Relaxed structures: P63mc CdS(10-10) on Pnma Ca2Ge(001)

4 cells of CdS(10-10) on 3 of Ca2Ge(001), with [1-21-3] along [100]; the film is strained by +3.2% and −4.9% in the plane and +1.0% along its normal. The learned potential PET-MAD placed the film on the substrate, for up to three pairs of terminations. DFT then relaxed up to 6 Å on each side of the interface, with the rest of the substrate held and the rest of the film rigid, and the same atoms of each slab alone.

The strained slab of P63mc CdS(10-10) alone (48 Cd and 48 S atoms), relaxed in r2SCAN+rVV10:
96
Lattice="0 7.6155 0 -14.4684 0 0 0 0 33.6" pbc="T T F"
S -8.513 0.653 6.942
S -4.896 2.557 6.942
S -1.279 4.46 6.942
S -12.13 6.364 6.942
Cd -3.656 0.657 7.734
Cd -0.039 2.561 7.734
Cd -10.89 4.465 7.734
Cd -7.273 6.368 7.734
Cd -10.626 0.297 8.222
Cd -7.009 2.201 8.222
Cd -3.392 4.105 8.222
Cd -14.243 6.009 8.222
S -1.266 0.504 8.414
S -12.118 2.408 8.414
S -8.501 4.311 8.414
S -4.884 6.215 8.414
S -6.673 1.45 10.688
S -3.056 3.354 10.688
S -13.908 5.258 10.688
S -10.291 7.162 10.688
Cd -1.648 1.247 10.823
Cd -12.499 3.151 10.823
Cd -8.882 5.055 10.823
Cd -5.265 6.959 10.823
Cd -8.853 1.199 11.96
S -13.886 1.403 11.986
Cd -5.236 3.103 11.96
S -10.268 3.307 11.986
Cd -1.619 5.006 11.96
S -6.651 5.211 11.986
Cd -12.47 6.91 11.96
S -3.034 7.114 11.986
Cd -3.431 0.244 14.378
S -8.456 0.453 14.352
Cd -14.282 2.148 14.378
S -4.839 2.356 14.352
Cd -10.665 4.051 14.378
S -1.222 4.26 14.352
Cd -7.048 5.955 14.378
S -12.073 6.164 14.352
Cd -10.662 0.247 15.59
S -1.226 0.451 15.616
Cd -7.045 2.151 15.59
S -12.077 2.355 15.616
Cd -3.428 4.054 15.59
S -8.46 4.259 15.616
Cd -14.279 5.958 15.59
S -4.843 6.162 15.616
Cd -1.622 1.196 18.008
S -6.647 1.404 17.982
Cd -12.473 3.1 18.008
S -3.03 3.308 17.982
Cd -8.856 5.003 18.008
S -13.881 5.212 17.982
Cd -5.239 6.907 18.008
S -10.264 7.116 17.982
Cd -8.853 1.199 19.22
S -13.886 1.403 19.246
Cd -5.236 3.103 19.22
S -10.268 3.307 19.246
Cd -1.619 5.006 19.22
S -6.651 5.211 19.246
Cd -12.47 6.91 19.22
S -3.034 7.114 19.246
Cd -3.431 0.244 21.638
S -8.456 0.453 21.613
Cd -14.282 2.148 21.638
S -4.839 2.356 21.613
Cd -10.665 4.051 21.638
S -1.222 4.26 21.613
Cd -7.048 5.955 21.638
S -12.073 6.164 21.613
Cd -10.685 0.296 22.774
Cd -7.068 2.2 22.774
Cd -3.451 4.104 22.774
Cd -14.302 6.008 22.774
S -1.249 0.493 22.914
S -12.1 2.397 22.914
S -8.483 4.301 22.914
S -4.866 6.205 22.914
S -6.693 1.448 25.182
S -3.076 3.352 25.182
S -13.928 5.256 25.182
S -10.31 7.16 25.182
Cd -1.589 1.236 25.376
Cd -12.441 3.139 25.376
Cd -8.823 5.043 25.376
Cd -5.206 6.947 25.376
Cd -9.081 1.603 25.866
Cd -5.464 3.507 25.866
Cd -1.847 5.41 25.866
Cd -12.698 7.314 25.866
S -13.945 1.596 26.658
S -10.328 3.5 26.658
S -6.711 5.404 26.658
S -3.093 7.308 26.658
